Relaxed surfaces of BeCdS2 (Pna21)

Miller indices refer to the conventional cell with roughly a = 6.5 Å, b = 7.7 Å, c = 6.1 Å. A slab's termination, or an adsorbate's site, needn't be the most stable one. Unless it was free, the lattice is the bulk crystal's, which may come from another functional.

A (010) slab (8 Be, 8 Cd and 16 S atoms), relaxed in r2SCAN+rVV10:
32
Lattice="6.1787 0 0 0 6.4114 0 0 0 28.1837" pbc="T T F"
S 2.591 3.856 7.095
S 5.15 6.175 7.543
Cd 0.236 4.083 7.749
Be 3.247 5.59 7.853
S 2.069 0.318 9.087
Cd 3.085 2.631 9.233
Be 6.09 0.447 9.273
S 5.59 2.502 9.549
S 5.566 5.701 10.997
Be 6.147 3.655 11.238
Cd 3.048 5.853 11.278
S 2.086 3.52 11.422
S 5.165 2.889 12.925
Cd 6.145 0.569 13.105
Be 3.054 2.765 13.129
S 2.479 0.728 13.375
S 2.479 3.933 14.809
Cd 6.145 3.775 15.079
Be 3.054 5.971 15.055
S 5.165 6.095 15.259
S 2.086 0.315 16.761
Be 6.147 0.449 16.946
Cd 3.048 2.647 16.906
S 5.566 2.496 17.186
S 5.59 5.708 18.635
Be 6.09 3.653 18.91
Cd 3.085 5.837 18.951
S 2.069 3.523 19.097
Be 3.247 2.384 20.331
Cd 0.236 0.878 20.435
S 5.15 2.969 20.64
S 2.591 0.65 21.089

A (010) slab (8 Be, 8 Cd and 16 S atoms), relaxed in r2SCAN+rVV10:
32
Lattice="6.1787 0 0 0 6.4114 0 0 0 28.1827" pbc="T T F"
S 5.163 2.95 7.102
S 2.603 0.623 7.51
Cd 0.194 0.919 7.74
Be 3.364 2.482 7.838
S 2.477 3.884 9.072
Be 3.057 5.961 9.247
Cd 6.112 3.787 9.281
S 5.164 6.091 9.561
S 2.065 0.305 10.979
Cd 3.037 2.627 11.229
Be 6.135 0.454 11.255
S 5.565 2.506 11.439
S 5.566 5.706 12.929
Be 6.128 3.662 13.124
Cd 3.047 5.844 13.136
S 2.058 3.529 13.365
S 5.147 2.883 14.817
Cd 6.137 0.568 15.047
Be 3.039 2.749 15.059
S 2.477 0.705 15.253
S 2.476 3.905 16.744
Be 3.046 5.957 16.928
Cd 6.126 3.784 16.954
S 5.155 6.107 17.204
S 2.074 0.321 18.622
Be 6.146 0.45 18.936
Cd 3.022 2.624 18.902
S 5.566 2.527 19.111
Be 0.274 3.93 20.344
Cd 3.283 5.492 20.443
S 5.693 5.788 20.672
S 2.073 3.462 21.08

A (100) slab (8 Be, 8 Cd and 16 S atoms), relaxed in r2SCAN+rVV10:
32
Lattice="6.1787 0 0 0 7.6324 0 0 0 25.4182" pbc="T T F"
S 5.715 6.476 7.096
S 5.19 3.103 7.435
Cd 3.378 6.634 7.713
Be 3.3 2.937 7.968
S 2.093 4.556 8.194
Be 6.093 4.797 8.273
Cd 6.107 0.973 8.354
S 2.475 1.179 8.626
S 5.56 4.978 10.374
Cd 3.042 4.737 10.597
Be 3.055 0.94 10.682
S 5.158 0.719 10.75
S 2.057 6.888 11.441
Be 6.117 6.659 11.532
Cd 6.121 2.867 11.643
S 2.461 2.618 11.834
S 5.55 6.434 13.584
Cd 3.031 6.683 13.775
Be 3.028 2.843 13.886
S 5.146 3.072 13.977
S 2.069 4.535 14.668
Be 6.144 4.756 14.736
Cd 6.131 0.921 14.821
S 2.471 1.161 15.044
S 5.564 4.995 16.792
Be 3.003 0.981 17.145
Cd 3.018 4.79 17.064
S 5.183 0.74 17.225
Be 0.211 6.753 17.45
Cd 0.288 2.818 17.705
S 2.101 6.919 17.983
S 2.625 2.66 18.322

A (110) slab (12 Be, 12 Cd and 24 S atoms), relaxed in r2SCAN+rVV10 with the first 20 atoms held:
48
Lattice="6.1787 0 0 0 9.9679 0 0 0 28.6604" pbc="T T F"
Be 3.086 8.69 11.403
S 5.194 8.601 11.652
S 2.105 4.03 12.144
Be 6.176 4.291 12.099
Be 3.086 2.237 12.637
S 5.194 2.497 12.592
S 2.105 7.895 13.085
Be 6.176 7.805 13.334
S 5.607 5.77 13.521
Cd 3.091 5.676 13.786
S 2.518 1.7 14.61
Cd 0.002 1.424 14.657
S 5.607 8.951 15.036
Cd 3.091 9.228 14.989
Cd 0.002 4.975 15.86
S 2.518 4.881 16.124
Be 3.086 2.846 16.312
S 5.194 2.757 16.561
Be 6.176 8.415 17.008
S 2.105 8.154 17.053
S 2.102 9.849 7.152
S 5.182 8.28 7.601
Be 0.18 9.904 7.725
S 2.093 3.827 8.042
Be 3.239 8.513 8.1
S 5.59 1.632 8.641
Cd 3.017 1.615 8.724
Be 0.331 3.459 8.84
Cd 6.157 7.275 9.671
S 2.517 7.515 9.739
Cd 3.064 5.015 9.994
S 5.607 4.813 10.109
Cd 0.03 0.83 11.018
S 2.543 0.773 11.165
Be 3.095 6.375 17.533
S 5.212 6.599 17.542
S 2.113 2.059 18.01
Be 6.167 2.012 18.299
S 5.619 9.909 18.417
Cd 3.107 9.802 18.717
Cd 3.405 3.537 19.529
S 2.493 5.864 19.537
Cd 6.132 5.449 19.705
S 5.711 2.994 20.072
Cd 0.226 8.762 20.525
Be 3.404 7.286 20.771
S 2.602 9.104 21.069
S 5.195 6.89 21.545

A (320) slab (24 Be, 24 Cd and 48 S atoms), relaxed in r2SCAN+rVV10:
96
Lattice="6.1787 0 0 0 26.2431 0 0 0 24.2928" pbc="T T F"
S 2.027 25.73 7.101
S 5.619 23.486 7.177
S 2.036 5.668 7.302
S 5.653 16.576 7.33
S 5.117 4.039 7.426
S 2.575 19.532 7.443
S 5.144 10.132 7.613
S 2.592 12.52 7.618
Cd 3.328 17.194 7.799
Cd 3.239 23.696 7.763
Be 0.228 25.223 7.818
Be 0.105 5.619 7.879
Cd 0.179 12.238 7.885
Cd 0.275 18.826 7.899
Be 3.18 4.177 7.981
Be 3.25 10.662 8.015
S 2.066 9.323 9.005
S 5.573 7.094 9.126
Cd 3.009 0.454 9.188
Cd 3.034 6.998 9.18
Be 6.105 9.168 9.189
S 2.109 15.515 9.216
Be 6.155 15.761 9.182
S 5.55 0.162 9.304
Cd 6.104 2.653 9.253
Be 3.081 13.634 9.325
S 2.456 2.922 9.438
S 5.202 13.884 9.388
Be 3.038 20.18 9.372
Cd 6.135 22.374 9.36
S 5.162 20.061 9.658
S 2.47 22.214 9.658
S 5.565 16.929 10.925
S 2.064 19.079 10.917
S 5.558 9.987 11.113
S 2.063 25.276 11.115
Cd 3.037 10.262 11.18
S 2.487 12.751 11.211
Cd 3.044 16.753 11.221
Be 6.125 18.968 11.189
Be 6.129 25.542 11.188
Be 3.053 3.748 11.323
Cd 6.155 5.893 11.308
Cd 6.141 12.463 11.282
Be 3.032 23.413 11.335
S 5.145 23.681 11.312
S 2.501 5.798 11.425
S 5.17 3.574 11.45
S 2.08 2.691 12.843
S 5.59 0.467 12.868
Cd 3.066 0.373 12.985
Be 6.142 2.517 12.97
S 2.055 8.828 12.981
Be 6.121 9.095 12.958
Cd 3.051 20.046 13.011
Be 3.039 6.966 13.105
Be 3.036 13.54 13.104
Cd 6.133 15.755 13.071
S 5.576 19.757 13.081
Cd 6.127 22.246 13.113
S 5.153 7.232 13.178
S 2.468 22.521 13.18
S 5.154 13.43 13.375
S 2.476 15.579 13.368
S 5.559 10.294 14.635
S 2.072 12.447 14.635
S 5.546 3.344 14.855
Cd 3.045 10.134 14.933
Be 6.127 12.328 14.921
S 2.113 18.625 14.905
Cd 3.015 3.612 15.04
S 2.46 6.103 14.989
Be 6.171 18.875 14.968
Cd 6.099 5.812 15.104
Be 3.066 16.748 15.111
S 5.198 16.994 15.077
Be 3.016 23.341 15.103
Cd 6.124 25.511 15.112
S 2.484 25.415 15.166
S 5.155 23.185 15.288
Be 0.09 2.089 16.312
Be 0.161 21.847 16.278
Be 3.194 0.646 16.413
Cd 3.364 13.683 16.394
Cd 3.268 20.27 16.408
Be 3.318 7.285 16.475
Cd 0.15 8.813 16.53
Cd 0.238 15.314 16.494
S 5.681 19.988 16.675
S 2.055 22.376 16.68
S 2.028 2.227 16.867
S 5.665 12.977 16.85
S 5.126 0.597 16.99
S 2.564 15.933 16.962
S 2.53 9.022 17.116
S 5.117 6.779 17.191

A (210) slab (16 Be, 16 Cd and 32 S atoms), relaxed in r2SCAN+rVV10 with the first 23 atoms held:
64
Lattice="6.1787 0 0 0 16.5565 0 0 0 26.0347" pbc="T T F"
S 2.105 1.933 10.924
Cd 3.091 16.163 10.936
Be 6.176 1.774 11.135
Be 3.086 6.182 11.775
S 5.194 6.444 11.809
S 2.105 8.041 11.836
Be 6.176 8.303 11.87
Be 3.086 12.711 12.509
S 5.194 12.552 12.721
Cd 0.002 14.879 12.709
S 2.518 14.71 12.934
S 5.607 2.363 13.101
Cd 3.091 2.642 13.138
Cd 0.002 4.807 13.462
S 2.518 5.085 13.499
S 5.607 9.295 13.667
Cd 3.091 9.126 13.892
S 2.105 11.453 13.88
Be 6.176 11.294 14.091
Be 3.086 15.701 14.731
S 2.105 1.004 14.791
Be 6.176 1.267 14.826
S 5.194 15.964 14.765
S 5.7 16.361 7.078
S 2.616 2.735 7.509
Cd 3.385 0.382 7.603
S 5.68 6.748 7.69
Cd 0.32 1.973 7.88
S 2.085 8.987 7.891
Cd 3.298 6.888 8.282
Be 0.28 8.404 8.529
S 5.209 13.41 8.692
S 2.131 15.089 8.794
Be 6.124 15.282 8.817
Be 3.308 13.496 9.237
Be 3.084 3.182 9.492
Cd 0.006 5.37 9.721
S 5.209 3.036 9.751
S 2.523 5.182 9.977
S 5.605 9.414 10.137
Cd 3.055 9.681 10.094
Cd 6.143 11.913 10.433
S 2.511 12.14 10.549
S 5.614 16.311 10.69
Be 3.053 5.634 15.516
S 5.187 5.519 15.698
Cd 6.149 7.858 15.753
S 2.506 7.687 15.882
S 5.584 11.887 16.037
Cd 3.041 12.123 16.169
Cd 6.143 14.322 16.492
S 2.512 14.605 16.466
S 5.592 2.252 16.629
Be 0.204 4.13 16.552
Cd 3.034 2.206 16.877
S 2.102 4.505 16.972
Be 3.234 9.027 17.265
Be 0.132 10.473 17.334
S 5.17 8.908 17.817
S 2.077 10.56 17.87
Be 3.391 15.629 18.052
Cd 0.265 0.526 18.308
S 5.185 15.021 18.7
S 2.631 0.732 18.88

A (120) slab (16 Be, 16 Cd and 32 S atoms), relaxed in r2SCAN+rVV10:
64
Lattice="6.1787 0 0 0 14.9224 0 0 0 25.9119" pbc="T T F"
S 2.083 14.824 7.078
S 2.61 4.006 7.256
S 2.085 10.825 7.45
S 2.626 7.454 7.632
Be 0.331 14.749 7.948
Cd 0.319 3.681 7.952
Cd 0.247 7.506 7.952
Be 0.212 11.125 7.989
Cd 3.022 1.8 8.401
Cd 2.989 12.929 8.43
S 5.567 12.968 8.355
Be 3.025 5.606 8.536
Be 2.985 9.307 8.549
S 5.163 9.577 8.483
S 5.554 1.491 8.706
S 5.169 5.568 8.88
S 2.062 5.409 10.451
S 2.459 9.477 10.641
S 2.079 1.454 10.806
Be 6.149 1.672 10.765
Be 6.139 5.402 10.761
Cd 6.124 9.239 10.858
Cd 6.144 12.988 10.872
S 2.484 12.981 10.993
S 5.57 3.542 11.6
S 5.148 0.162 11.816
Cd 3.045 3.54 11.833
Cd 3.033 7.303 11.784
Be 3.007 11.128 11.861
Be 3.03 14.841 11.877
S 5.547 7.045 11.98
S 5.115 11.109 12.189
S 2.025 10.928 13.723
S 2.458 0.07 13.932
Be 6.12 7.196 14.035
Cd 6.135 3.574 14.079
S 2.058 6.953 14.096
Be 6.096 10.91 14.051
Cd 6.123 14.735 14.128
S 2.481 3.573 14.312
S 5.573 9.056 14.919
Cd 3.054 9.05 15.04
Be 3.059 5.443 15.147
S 5.169 5.661 15.106
Cd 3.035 12.798 15.054
Be 3.05 1.713 15.151
S 5.548 12.56 15.27
S 5.152 1.706 15.46
S 2.079 1.547 17.032
S 2.464 5.624 17.206
Be 6.115 1.508 17.376
S 2.074 12.461 17.429
Be 6.075 12.731 17.363
Cd 6.111 5.315 17.511
Cd 6.079 9.109 17.482
S 2.477 9.069 17.557
Be 3.302 10.912 17.923
Cd 3.409 3.434 17.96
Be 3.42 7.288 17.964
Cd 3.336 14.532 17.96
S 5.715 14.583 18.28
S 5.174 11.212 18.462
S 5.7 3.109 18.656
S 5.173 7.213 18.834

A (110) slab (24 Be, 24 Cd and 48 S atoms), relaxed in r2SCAN+rVV10:
96
Lattice="6.1787 0 0 0 19.9358 0 0 0 29.6458" pbc="T T F"
S 2.071 19.827 7.156
S 5.147 18.251 7.59
Be 0.151 19.873 7.736
S 2.07 3.825 8.055
S 2.049 13.688 8.08
Be 3.207 18.491 8.1
S 5.645 11.489 8.569
Cd 2.991 1.622 8.74
S 5.566 1.621 8.668
Be 0.32 3.444 8.858
Be 0.249 13.317 8.871
Cd 3.261 11.802 9.091
S 2.604 7.643 9.575
Cd 6.123 17.2 9.636
S 2.476 17.497 9.739
Cd 3.022 5.173 9.932
Cd 3.025 15.021 9.959
S 5.554 4.782 10.116
Cd 0.298 7.112 10.119
S 5.568 14.757 10.11
Cd 6.155 10.806 10.926
Cd 6.16 0.795 11.046
S 2.507 0.761 11.168
S 2.492 10.702 11.228
Be 3.049 8.63 11.346
Be 3.052 18.658 11.432
S 5.174 8.58 11.639
S 5.167 18.505 11.633
S 2.091 4.047 12.083
Be 6.158 4.267 12.122
S 2.082 14.001 12.119
Be 6.144 14.251 12.112
Be 3.045 2.241 12.602
S 5.164 2.488 12.61
Be 3.052 12.199 12.638
S 5.166 12.452 12.595
S 2.08 7.89 13.082
S 2.07 17.865 13.104
Be 6.15 7.803 13.347
Be 6.141 17.754 13.338
S 5.584 5.761 13.526
S 5.583 15.722 13.537
Cd 3.06 5.661 13.757
Cd 3.065 15.639 13.766
S 2.478 1.72 14.595
S 2.481 11.672 14.612
Cd 6.152 1.398 14.67
Cd 6.145 11.389 14.66
S 5.571 8.947 15.033
Cd 3.056 9.23 14.986
Cd 3.063 19.221 14.976
S 5.568 18.899 15.051
Cd 6.155 4.981 15.88
Cd 6.15 14.958 15.889
S 2.494 4.897 16.109
S 2.495 14.859 16.12
Be 3.051 2.865 16.307
Be 3.06 12.816 16.299
S 5.16 2.754 16.542
S 5.169 12.729 16.564
Be 6.141 8.42 17.007
S 2.075 18.131 17.036
Be 6.135 18.378 17.044
S 2.076 8.167 17.051
Be 3.055 6.369 17.534
S 5.172 6.618 17.527
Be 3.069 16.352 17.524
S 5.18 16.572 17.563
S 2.077 2.114 18.012
S 2.085 12.04 18.007
Be 6.141 1.961 18.214
Be 6.139 11.989 18.3
S 5.582 9.917 18.418
S 5.596 19.858 18.477
Cd 3.071 19.824 18.599
Cd 3.066 9.813 18.719
S 2.479 5.862 19.536
Cd 3.387 13.507 19.527
S 2.465 15.837 19.53
Cd 6.114 5.598 19.687
Cd 6.112 15.446 19.713
S 5.565 3.122 19.907
Cd 3.033 3.42 20.01
S 5.693 12.976 20.071
Cd 0.172 8.817 20.555
Be 3.339 7.302 20.775
Be 3.41 17.176 20.788
Cd 6.081 18.997 20.906
S 2.476 18.998 20.978
S 2.556 9.13 21.077
Be 0.118 2.129 21.546
S 5.138 6.931 21.566
S 5.16 16.794 21.591
Be 3.24 0.747 21.91
S 2.058 2.368 22.056
S 5.161 0.792 22.49

A (210) slab (32 Be, 32 Cd and 64 S atoms), relaxed in r2SCAN+rVV10:
128
Lattice="6.1787 0 0 0 33.113 0 0 0 26.2974" pbc="T T F"
S 5.146 29.985 7.109
S 2.056 31.627 7.156
Be 3.21 30.071 7.645
Be 0.125 31.507 7.723
S 5.156 2.921 7.957
S 5.124 19.439 8.004
S 2.604 5.29 8.227
S 2.555 21.787 8.283
Be 3.262 3.398 8.418
S 5.673 9.368 8.406
S 5.663 25.895 8.385
Cd 0.192 4.982 8.463
Be 3.232 19.899 8.455
Cd 0.138 21.502 8.51
Cd 6.083 28.331 8.755
Cd 3.344 9.917 8.942
S 2.595 12.28 8.851
Cd 3.324 26.291 8.908
S 2.445 28.649 8.918
S 5.646 16.23 8.997
S 5.578 32.849 9.108
Cd 0.288 11.542 9.232
Cd 3.041 32.738 9.175
S 2.076 1.957 9.253
S 2.045 18.436 9.262
Be 6.115 1.786 9.414
Be 6.045 18.224 9.443
Cd 3.295 16.309 9.626
Be 3.095 6.206 10.047
S 5.216 6.452 10.137
Be 6.171 8.341 10.149
Be 3.051 22.719 10.091
S 2.124 8.087 10.155
S 5.167 23 10.161
S 2.067 24.594 10.196
Be 6.125 24.904 10.152
Be 3.062 12.698 10.841
Be 3.033 29.27 10.891
S 5.145 29.091 11.045
S 5.184 12.578 11.119
Cd 6.15 14.941 11.053
Cd 6.138 31.406 11.129
S 2.481 31.281 11.259
S 5.564 2.385 11.417
S 2.475 14.687 11.351
Cd 3.043 2.64 11.525
S 5.534 18.916 11.467
Cd 3.007 19.21 11.536
S 2.501 5.112 11.821
Cd 6.156 4.826 11.857
Cd 6.106 21.364 11.874
S 2.455 21.652 11.874
S 5.58 9.301 12.013
S 5.535 25.853 12.004
S 2.081 11.431 12.249
S 2.04 27.992 12.234
Cd 3.06 9.085 12.29
Cd 3.019 25.65 12.303
Be 6.1 27.851 12.44
Be 6.139 11.3 12.504
S 2.049 1.004 13.14
Be 6.126 1.29 13.145
Be 3.013 32.245 13.082
S 5.128 32.539 13.138
Be 3.037 15.678 13.152
S 5.139 15.964 13.158
S 2.038 17.542 13.16
Be 6.102 17.836 13.215
Be 3.05 5.668 13.793
Be 3.011 22.23 13.857
S 5.171 5.536 14.049
Cd 6.149 7.883 14.007
Cd 6.109 24.431 13.994
S 5.129 22.089 14.064
S 2.491 7.667 14.284
S 2.446 24.228 14.294
Cd 3.066 12.142 14.441
S 5.544 28.429 14.423
Cd 3.017 28.717 14.423
S 5.591 11.856 14.477
Cd 6.132 14.328 14.773
Cd 6.096 30.871 14.761
S 2.445 31.165 14.83
S 5.565 2.281 14.946
S 2.475 14.583 14.881
S 5.57 18.799 15.038
Cd 3.06 2.027 15.245
S 2.095 4.39 15.178
Cd 3.049 18.675 15.168
S 2.056 20.99 15.252
Be 6.123 20.811 15.406
Be 6.151 4.269 15.457
Be 3.081 8.627 16.149
S 5.213 8.881 16.142
Be 3.035 25.177 16.146
S 5.156 25.487 16.101
S 2.078 27.081 16.137
S 2.126 10.516 16.161
Be 6.141 27.362 16.206
Be 0.006 10.762 16.251
Cd 0.205 0.659 16.671
Be 3.026 15.182 16.883
Be 2.955 31.857 16.854
S 5.165 15.011 17.045
S 5.134 31.645 17.035
Cd 3.377 5.426 17.065
Cd 6.13 17.343 17.122
S 2.489 17.232 17.189
S 2.557 0.738 17.3
S 5.684 4.688 17.446
Cd 0.255 7.051 17.355
S 5.534 21.432 17.38
Cd 0.234 23.79 17.389
Cd 2.994 21.75 17.542
Cd 3.281 11.986 17.834
Cd 3.227 28.579 17.787
Be 0.143 30.182 17.843
S 2.583 7.6 17.891
Be 0.173 13.569 17.88
S 2.574 24.186 17.912
S 5.645 28.294 18.014
S 5.694 11.678 18.071
S 2.067 14.047 18.341
S 2.035 30.642 18.294
Be 3.214 18.574 18.574
Be 0.121 20.01 18.653
S 5.146 18.454 19.142
S 2.057 20.096 19.188
